Relaxed structures from a DFT study of SiI2 adsorbed on Si-terminated Mo3Si(110)

They can include metastable forms and reference structures, such as a clean host or a free molecule. Learned potentials proposed many of the starting structures, and made any amorphous part.

A slab (I2Mo48Si25), relaxed in rev-vdW-DF2 with the first 32 atoms held:
75
Lattice="11.9807 0 0 -3.9936 11.2955 0 0 0 22.5" pbc="T T F"
Si 5.99 0 6
Si 9.984 1.412 6
Si 1.997 2.824 6
Si 5.99 4.236 6
Si -1.997 5.648 6
Si 1.997 7.06 6
Si 5.99 8.472 6
Si -1.997 9.884 6
Mo 0.499 0.706 6.865
Mo 3.494 0.706 6.865
Mo -0.499 3.53 6.865
Mo 8.486 3.53 6.865
Mo 4.493 6.354 6.865
Mo 7.488 6.354 6.865
Mo 0.499 9.178 6.865
Mo 3.494 9.178 6.865
Mo 7.987 0.706 7.729
Mo 5.99 2.118 7.729
Mo 3.994 3.53 7.729
Mo 1.997 4.942 7.729
Mo 0 6.354 7.729
Mo -1.997 7.766 7.729
Mo 7.987 9.178 7.729
Mo 5.99 10.589 7.729
Mo 1.498 2.118 8.594
Mo 10.483 2.118 8.594
Mo 6.489 4.942 8.594
Mo 9.485 4.942 8.594
Mo 2.496 7.766 8.594
Mo 5.491 7.766 8.594
Mo -1.498 10.589 8.594
Mo 1.498 10.589 8.594
Si 11.975 0.002 9.436
Si 3.999 1.41 9.436
Si 8.001 2.842 9.442
Si -0.002 4.225 9.437
Si 3.991 5.646 9.447
Si 7.99 7.062 9.447
Si 0.002 8.482 9.437
Si 3.98 9.866 9.442
Mo 9.436 0.614 10.299
Mo 6.538 0.798 10.299
Mo 5.44 3.453 10.309
Mo 1.435 6.264 10.318
Mo -1.434 6.444 10.318
Mo 6.54 9.254 10.309
Mo 2.565 3.573 10.367
Mo -2.565 9.134 10.367
Mo 1.996 0.706 11.118
Mo -0.012 2.106 11.122
Mo 0.012 10.602 11.122
Mo 9.996 3.543 11.155
Mo 7.993 4.952 11.158
Mo 5.99 6.354 11.152
Mo 3.988 7.755 11.158
Mo 1.985 9.164 11.155
Mo 7.55 2.186 12.068
Mo 0.458 4.878 12.111
Mo 3.557 5.011 12.096
Mo 8.424 7.696 12.096
Mo -0.458 7.829 12.111
Mo 4.431 10.521 12.068
Mo 4.446 2.004 12.158
Mo 7.535 10.703 12.157
Si 6.059 0.038 12.668
Si 9.915 1.374 12.668
Si 5.948 4.163 12.682
Si -1.948 5.719 12.692
Si 1.948 6.988 12.692
Si 6.033 8.544 12.682
Si 1.99 2.864 12.794
Si -1.99 9.844 12.794
Si 1.998 0.707 13.889
I 11.404 0.145 15.002
I 4.567 1.271 15.004

A slab (I2Mo48Si25), relaxed in rev-vdW-DF2 with the first 32 atoms held:
75
Lattice="11.9807 0 0 -3.9936 11.2955 0 0 0 22.5" pbc="T T F"
Si 5.99 0 6
Si 9.984 1.412 6
Si 1.997 2.824 6
Si 5.99 4.236 6
Si -1.997 5.648 6
Si 1.997 7.06 6
Si 5.99 8.472 6
Si -1.997 9.884 6
Mo 0.499 0.706 6.865
Mo 3.494 0.706 6.865
Mo -0.499 3.53 6.865
Mo 8.486 3.53 6.865
Mo 4.493 6.354 6.865
Mo 7.488 6.354 6.865
Mo 0.499 9.178 6.865
Mo 3.494 9.178 6.865
Mo 7.987 0.706 7.729
Mo 5.99 2.118 7.729
Mo 3.994 3.53 7.729
Mo 1.997 4.942 7.729
Mo 0 6.354 7.729
Mo -1.997 7.766 7.729
Mo 7.987 9.178 7.729
Mo 5.99 10.589 7.729
Mo 1.498 2.118 8.594
Mo 10.483 2.118 8.594
Mo 6.489 4.942 8.594
Mo 9.485 4.942 8.594
Mo 2.496 7.766 8.594
Mo 5.491 7.766 8.594
Mo -1.498 10.589 8.594
Mo 1.498 10.589 8.594
Si 0.01 0 9.446
Si 3.986 1.407 9.427
Si 8.002 2.835 9.44
Si -0.012 4.227 9.439
Si 4.002 5.66 9.432
Si 7.983 7.061 9.43
Si -0.001 8.485 9.438
Si 3.992 9.871 9.438
Mo 9.453 0.606 10.323
Mo 6.555 0.794 10.314
Mo 5.433 3.444 10.316
Mo 2.555 3.616 10.319
Mo 1.43 6.269 10.32
Mo -1.458 6.441 10.318
Mo -2.571 9.103 10.347
Mo 6.559 9.254 10.324
Mo 0.026 10.612 11.133
Mo 2.002 0.729 11.153
Mo 0.004 2.126 11.163
Mo 9.985 3.532 11.161
Mo 7.986 4.939 11.162
Mo 5.989 6.35 11.155
Mo 3.989 7.756 11.15
Mo 2.002 9.177 11.153
Mo 4.451 2.057 12.105
Mo 7.529 2.174 12.113
Mo 0.448 4.882 12.118
Mo 3.541 5.009 12.103
Mo -0.429 7.834 12.073
Mo 4.434 10.5 12.087
Mo 8.367 7.622 12.194
Mo 7.562 10.711 12.198
Si 6.041 0.062 12.686
Si 9.92 1.354 12.686
Si 2.041 2.896 12.692
Si 5.946 4.171 12.686
Si -1.948 5.709 12.702
Si 1.955 6.994 12.691
Si 6.013 8.539 12.686
Si -1.942 9.895 12.661
Si -2.917 8.578 14.364
I 7.725 10.721 15.15
I -1.457 7.897 16.273

A slab (I2Mo48Si25), relaxed in rev-vdW-DF2 with the first 32 atoms held:
75
Lattice="11.9807 0 0 -3.9936 11.2955 0 0 0 22.5" pbc="T T F"
Si 5.99 0 6
Si 9.984 1.412 6
Si 1.997 2.824 6
Si 5.99 4.236 6
Si -1.997 5.648 6
Si 1.997 7.06 6
Si 5.99 8.472 6
Si -1.997 9.884 6
Mo 0.499 0.706 6.865
Mo 3.494 0.706 6.865
Mo -0.499 3.53 6.865
Mo 8.486 3.53 6.865
Mo 4.493 6.354 6.865
Mo 7.488 6.354 6.865
Mo 0.499 9.178 6.865
Mo 3.494 9.178 6.865
Mo 7.987 0.706 7.729
Mo 5.99 2.118 7.729
Mo 3.994 3.53 7.729
Mo 1.997 4.942 7.729
Mo 0 6.354 7.729
Mo -1.997 7.766 7.729
Mo 7.987 9.178 7.729
Mo 5.99 10.589 7.729
Mo 1.498 2.118 8.594
Mo 10.483 2.118 8.594
Mo 6.489 4.942 8.594
Mo 9.485 4.942 8.594
Mo 2.496 7.766 8.594
Mo 5.491 7.766 8.594
Mo -1.498 10.589 8.594
Mo 1.498 10.589 8.594
Si 11.974 0.004 9.444
Si 3.992 1.396 9.438
Si 7.993 2.819 9.444
Si -0.004 4.23 9.425
Si 4.007 5.657 9.434
Si 7.973 7.053 9.438
Si 0.004 8.487 9.434
Si 3.993 9.883 9.448
Mo 9.431 0.63 10.349
Mo 6.564 0.776 10.32
Mo 5.457 3.427 10.32
Mo 2.557 3.616 10.314
Mo 1.438 6.269 10.315
Mo -1.436 6.44 10.314
Mo -2.582 9.111 10.321
Mo 6.531 9.271 10.321
Mo 0.026 2.134 11.137
Mo 9.991 3.56 11.137
Mo 1.995 0.701 11.151
Mo 7.983 4.938 11.15
Mo 5.983 6.35 11.157
Mo 3.984 7.751 11.158
Mo 1.986 9.163 11.158
Mo -0.001 10.581 11.157
Mo 4.428 2.018 12.075
Mo 0.456 4.88 12.1
Mo 3.531 4.992 12.116
Mo 8.413 7.671 12.075
Mo -0.464 7.817 12.116
Mo 7.571 2.257 12.195
Mo 4.394 10.449 12.165
Mo 7.592 10.715 12.196
Si 6.038 0.069 12.687
Si 10.023 1.467 12.667
Si 2.046 2.879 12.688
Si 5.916 4.18 12.686
Si -1.962 5.712 12.688
Si 1.949 6.991 12.691
Si 6.039 8.539 12.687
Si -2.024 9.795 12.687
Si 9.118 0.187 14.385
I 7.597 2.508 15.061
I 7.821 10.825 15.061

A slab (I2Mo48Si25), relaxed in rev-vdW-DF2 with the first 32 atoms held:
75
Lattice="11.9807 0 0 -3.9936 11.2955 0 0 0 22.5" pbc="T T F"
Si 5.99 0 6
Si 9.984 1.412 6
Si 1.997 2.824 6
Si 5.99 4.236 6
Si -1.997 5.648 6
Si 1.997 7.06 6
Si 5.99 8.472 6
Si -1.997 9.884 6
Mo 0.499 0.706 6.865
Mo 3.494 0.706 6.865
Mo -0.499 3.53 6.865
Mo 8.486 3.53 6.865
Mo 4.493 6.354 6.865
Mo 7.488 6.354 6.865
Mo 0.499 9.178 6.865
Mo 3.494 9.178 6.865
Mo 7.987 0.706 7.729
Mo 5.99 2.118 7.729
Mo 3.994 3.53 7.729
Mo 1.997 4.942 7.729
Mo 0 6.354 7.729
Mo -1.997 7.766 7.729
Mo 7.987 9.178 7.729
Mo 5.99 10.589 7.729
Mo 1.498 2.118 8.594
Mo 10.483 2.118 8.594
Mo 6.489 4.942 8.594
Mo 9.485 4.942 8.594
Mo 2.496 7.766 8.594
Mo 5.491 7.766 8.594
Mo -1.498 10.589 8.594
Mo 1.498 10.589 8.594
Si 3.994 1.403 9.43
Si 7.993 2.826 9.446
Si -0.009 4.233 9.43
Si 3.991 5.644 9.44
Si 7.983 7.046 9.441
Si 0 8.477 9.446
Si 3.982 9.875 9.441
Si 0.012 0.017 9.46
Mo 9.44 0.628 10.326
Mo 6.55 0.794 10.312
Mo 5.456 3.435 10.32
Mo 1.421 6.288 10.32
Mo -1.435 6.44 10.312
Mo -2.554 9.109 10.326
Mo 6.539 9.247 10.285
Mo 2.547 3.601 10.362
Mo 2.018 0.711 11.13
Mo -0.002 2.14 11.129
Mo 9.981 3.542 11.129
Mo 0.012 10.591 11.129
Mo 7.986 4.938 11.158
Mo 5.978 6.336 11.154
Mo 3.981 7.748 11.154
Mo 1.994 9.175 11.158
Mo 8.412 7.677 12.041
Mo 4.433 10.49 12.041
Mo 4.456 2.047 12.091
Mo 0.445 4.884 12.091
Mo 3.542 5.009 12.108
Mo 7.522 10.637 12.148
Mo 7.571 2.259 12.159
Mo -0.394 7.892 12.159
Si 6.048 0.081 12.684
Si 9.973 1.372 12.716
Si 5.934 4.168 12.704
Si -1.94 5.729 12.684
Si 1.952 6.985 12.704
Si 6.03 8.527 12.675
Si -2.032 9.86 12.716
Si 2.033 2.875 12.795
Si 0.734 1.042 13.567
I 8.696 2.287 14.9
I -0.746 8.958 14.901
